Relaxed structures from a DFT study of interstitial H in amorphous Ga-Zn oxide (Ga:Zn = 5:1)

They can include metastable forms and reference structures, such as a clean host or a free molecule. Learned potentials proposed many of the starting structures, and made any amorphous part.

A periodic cell (Ga60HO102Zn12, charge -1), relaxed in HSE06:
175
Lattice="12.8299 0 0 0 12.8299 0 0 0 12.8299" pbc="T T T"
O 10.107 4.598 0.148
O 9.508 8.385 0.059
O 12.147 6.504 0.272
O 0.158 3.952 0.386
Ga 5.579 6.901 0.415
O 3.234 3.181 0.516
Ga 11.204 8.09 0.532
Ga 0.318 2.15 0.699
O 4.836 5.21 0.711
O 0.06 11.525 0.664
O 11.484 1.429 0.843
Ga 8.566 4.039 0.969
Ga 3.024 5.015 1.048
O 4.248 8.004 0.956
Ga 3.798 11.664 1.01
Ga 7.209 1.263 1.153
O 5.562 10.976 1.179
Ga 8.853 11.335 1.193
O 8.853 2.218 1.343
Ga 11.669 4.962 1.284
O 5.901 2.521 1.415
O 2.819 10.195 1.423
Ga 11.518 12.469 1.421
Ga 8.438 8.192 1.496
O 4.139 0.419 1.653
O 6.872 7.192 1.658
Zn 0.824 9.868 1.741
O 1.448 7.939 1.78
Ga 3.261 1.946 1.905
O 1.469 1.446 1.995
O 7.594 12.535 2.025
O 8.038 9.885 2.164
O 11.304 8.633 2.317
O 10.325 11.371 2.364
O 7.862 4.486 2.552
O 9.164 6.866 2.601
Zn 3.811 8.891 2.621
Zn 10.313 2.132 2.698
O 11.136 3.84 2.697
O 2.3 5.228 2.698
Ga 6.658 10.972 2.826
O 12.223 6.039 2.945
Ga 1.147 6.675 3.05
H 4.425 12.827 3.115
O 11.964 0.459 3.212
Zn 6.244 3.478 3.154
Ga 7.391 6.158 3.198
O 12.814 10.411 3.435
O 3.82 2.651 3.484
Ga 10.707 7.305 3.478
Ga 10.976 10.175 3.616
Ga 0.848 0.947 3.693
O 5.375 9.915 3.739
O 5.883 5.167 3.984
Zn 2.316 3.88 4.116
O 4.58 12.649 4.088
O 9.509 1.106 4.214
O 6.475 1.872 4.215
O 2.801 9.88 4.162
O 0.851 2.647 4.273
Ga 11.642 4.644 4.324
O 4.29 7.446 4.499
O 7.285 11.711 4.527
Ga 7.782 0.674 4.601
O 7.307 7.416 4.592
O 10.101 8.826 4.554
Ga 1.191 10.75 4.693
O 1.749 12.491 4.665
Ga 11.051 0.319 4.84
O 1.453 7.161 4.77
Ga 4.719 1.608 4.851
O 10.645 6.138 4.945
Ga 4.174 10.974 4.909
Ga 5.804 8.535 5.036
Ga 4.651 5.724 5.172
O 10.917 11.376 5.312
O 10.967 3.327 5.448
O 0.36 4.724 5.501
Ga 2.743 8.372 5.458
Ga 8.617 8.376 5.563
O 3.313 4.556 5.7
O 12.395 0.905 5.938
Ga 0.187 2.806 6.021
O 7.145 9.391 6.058
O 4.403 9.322 6.187
O 1.271 9.663 6.159
Ga 7.326 11.37 6.386
O 7.532 0.477 6.493
Ga 1.216 6.024 6.497
Zn 2.37 0.151 6.565
O 3.961 11.781 6.556
Ga 3.581 2.888 6.663
Ga 10.878 6.64 6.667
O 1.892 2.082 6.81
O 5.368 6.159 6.909
O 2.646 7.225 6.968
O 12.607 7.217 7.123
O 9.533 7.821 7.059
Ga 10.587 11.234 7.142
O 6.269 3.302 7.207
Ga 10.456 3.594 7.191
O 8.864 10.708 7.197
Ga 0.217 8.959 7.448
O 8.373 5.496 7.533
Ga 7.453 1.965 7.567
Ga 6.687 5.034 7.646
O 12.07 2.707 7.71
Ga 4.608 10.361 7.806
O 1.071 12.177 7.833
Ga 12.544 0.697 7.855
O 9.179 2.48 7.916
O 10.924 5.257 7.875
Ga 4.19 7.152 7.966
O 11.531 9.877 7.997
O 6.394 10.903 8.017
O 1.191 4.952 8.127
O 10.896 12.749 8.119
Ga 7.801 9.667 8.405
O 3.845 3.435 8.48
Ga 8.993 6.729 8.761
O 4.722 8.683 8.769
O 1.263 9.162 8.943
O 7.495 7.925 8.977
Ga 1.655 10.933 9.04
Ga 2.673 4.744 9.144
O 6.546 1.643 9.242
O 3.496 11.143 9.153
Zn 9.95 1.248 9.286
Zn 0.161 3.317 9.28
Zn 12.111 6.164 9.3
Ga 5.418 3.124 9.422
O 6.291 4.754 9.509
O 3.503 6.325 9.478
O 10.61 7.478 9.491
O 0.133 1.35 9.583
Ga 10.654 9.274 9.571
O 8.973 9.989 9.798
Zn 2.123 7.69 9.989
O 8.792 12.73 10.129
Zn 5.951 8.16 10.225
O 8.997 5.454 10.361
O 3.103 0.891 10.456
O 11.973 4.477 10.543
Ga 7.155 0.546 10.602
O 1.904 3.835 10.611
O 0.636 6.608 10.621
Ga 4.06 12.142 10.577
Ga 1.244 0.519 10.692
O 0.984 11.53 10.695
O 9.992 2.446 10.861
O 11.132 10.511 10.897
Ga 7.283 5.357 10.96
O 5.852 12.115 10.953
Ga 10.226 4.238 11.114
Ga 9.389 11.29 11.145
O 4.77 3.017 11.221
Ga 2.945 2.534 11.527
Ga 0.651 5.004 11.646
O 6.306 6.774 11.559
O 2.296 8.545 11.703
O 5.358 9.338 11.655
Ga 12.662 10.676 11.888
O 3.522 11.266 12.078
O 7.51 1.233 12.209
O 1.385 1.579 12.156
Ga 6.234 10.793 12.278
Zn 9.697 1.395 12.436
O 7.267 4.217 12.421
O 8.03 10.829 12.369
Ga 3.669 9.316 12.541
O 2.026 5.856 12.648
O 12.683 8.996 12.645
Ga 5.526 3.619 12.827
Ga 1.123 7.516 12.763
O 10.043 12.266 12.796

A periodic cell (Ga60O102Zn12), relaxed in r2SCAN:
174
Lattice="12.8299 0 0 0 12.8299 0 0 0 12.8299" pbc="T T T"
O 9.474 8.442 0.005
Ga 5.468 3.637 0.066
Ga 1.138 7.607 0.085
O 10.057 4.67 0.188
O 12.157 6.541 0.221
O 0.109 3.988 0.439
Ga 5.517 6.946 0.391
Ga 11.166 8.133 0.5
O 3.087 3.271 0.561
O 3.797 0.694 0.703
O 4.777 5.247 0.73
O 0.041 11.514 0.707
O 11.439 1.473 0.932
Ga 0.288 2.203 0.87
Ga 8.514 4.062 0.987
Ga 2.953 5.072 1.032
O 4.124 7.974 0.976
Ga 3.782 11.791 1.045
Ga 7.182 1.278 1.118
O 5.541 11.144 1.204
Ga 8.833 11.399 1.223
O 8.829 2.242 1.3
Ga 11.626 5.017 1.299
Ga 8.373 8.271 1.433
O 5.889 2.531 1.469
O 2.837 10.301 1.534
Ga 11.522 12.508 1.472
O 6.824 7.243 1.619
Ga 3.212 1.903 1.859
O 1.41 8.039 1.884
Zn 0.888 10.022 1.852
O 7.603 12.613 2.078
O 7.994 9.944 2.163
O 1.39 1.676 2.292
O 11.258 8.732 2.279
O 10.298 11.461 2.427
O 9.121 6.93 2.527
Zn 10.262 2.115 2.649
O 7.906 4.488 2.613
O 2.146 5.247 2.663
Zn 3.751 8.848 2.668
O 11.125 3.829 2.753
Ga 6.597 11.053 2.828
O 12.088 6.131 2.931
Ga 7.38 6.199 3.15
Ga 1.046 6.706 3.083
Zn 6.253 3.468 3.212
O 11.977 0.517 3.294
O 3.821 2.663 3.394
Ga 10.624 7.414 3.436
O 12.808 10.431 3.526
Ga 10.958 10.236 3.646
O 5.344 9.915 3.735
O 4.376 12.64 3.651
O 5.873 5.215 3.869
Ga 0.783 1.052 4.023
Zn 2.311 3.838 3.986
O 9.421 1.171 4.209
O 6.349 1.865 4.308
Ga 11.362 4.752 4.334
O 2.771 9.886 4.252
O 4.243 7.5 4.387
O 7.186 11.732 4.545
Ga 7.703 0.685 4.622
Ga 4.554 1.411 4.57
O 7.283 7.416 4.595
O 10.081 8.876 4.58
Ga 4.15 11.135 4.638
Ga 10.931 0.335 4.842
O 1.422 7.187 4.787
Ga 1.165 10.776 4.814
O 1.109 2.642 4.87
O 10.422 6.243 4.939
O 1.716 12.513 4.873
Ga 5.773 8.561 5.043
Ga 4.696 5.816 5.068
O 10.887 11.395 5.325
O 3.363 4.637 5.458
O 0.024 4.878 5.494
Ga 2.753 8.404 5.523
Ga 8.594 8.37 5.577
O 10.681 3.517 5.683
O 12.219 1.065 5.919
O 7.129 9.405 6.044
Ga 12.551 3.041 6.103
O 3.618 1.726 6.186
Ga 1.271 6.006 6.349
O 1.278 9.697 6.282
O 4.44 8.966 6.405
Ga 7.284 11.344 6.415
O 4.176 11.592 6.416
O 7.525 0.435 6.527
Ga 10.944 6.677 6.636
Zn 2.684 0.043 6.659
Ga 3.258 3.432 6.872
O 5.358 6.149 6.863
O 6.19 3.259 7.033
O 2.573 7.237 7.006
O 9.509 7.759 7.088
Ga 9.704 4.009 7.207
O 12.648 7.155 7.182
O 8.854 10.661 7.216
Ga 10.566 11.217 7.154
O 1.783 4.57 7.53
O 8.338 5.327 7.465
Ga 0.238 8.908 7.537
Ga 7.297 1.916 7.579
Ga 6.568 4.938 7.608
Ga 4.646 10.274 7.813
Ga 12.547 0.716 7.886
O 12.682 2.61 7.869
O 10.823 5.328 7.936
Ga 4.201 7.233 7.908
O 1.215 12.379 7.883
O 9.029 2.494 7.983
O 11.531 9.861 8.017
O 6.408 10.851 8.08
O 10.875 12.774 8.057
Ga 7.809 9.629 8.45
O 3.754 3.464 8.654
Ga 9.03 6.706 8.745
O 7.491 7.843 8.946
O 4.651 8.695 8.943
O 1.258 9.185 9.034
Ga 1.666 10.971 9.039
O 3.505 11.222 9.062
O 6.411 1.614 9.246
Zn 9.93 1.238 9.271
Ga 2.437 4.87 9.266
Zn 12.043 6.157 9.309
O 3.573 6.313 9.431
O 6.301 4.644 9.472
Ga 5.291 3.083 9.552
O 10.638 7.491 9.571
Ga 10.659 9.297 9.621
Zn 12.699 2.999 9.74
O 12.577 1.079 9.864
O 8.95 9.95 9.86
O 0.981 6.132 10.044
Zn 2.257 7.711 9.988
O 8.761 12.732 10.105
O 8.944 5.446 10.313
Zn 5.95 8.137 10.259
O 2.956 0.853 10.499
Ga 7.103 0.522 10.583
O 11.894 4.535 10.629
Ga 3.988 12.139 10.602
O 1.775 3.691 10.658
O 1.031 11.462 10.743
Ga 1.115 0.463 10.849
O 9.998 2.476 10.855
Ga 7.222 5.32 10.937
O 11.118 10.578 10.904
O 5.801 12.093 10.93
Ga 10.142 4.269 11.17
Ga 9.359 11.314 11.168
O 4.705 2.971 11.329
O 6.235 6.716 11.535
Ga 2.889 2.423 11.662
Ga 0.65 4.969 11.659
O 2.272 8.519 11.723
O 5.449 9.238 11.814
Ga 12.649 10.673 11.907
O 3.571 11.157 12.083
O 7.497 1.24 12.175
O 1.267 1.549 12.296
Ga 6.185 10.829 12.3
Zn 9.67 1.395 12.411
O 7.223 4.219 12.434
O 7.991 10.91 12.396
O 1.956 5.935 12.603
O 12.65 8.964 12.552
Ga 3.671 9.32 12.551
O 10.046 12.296 12.817
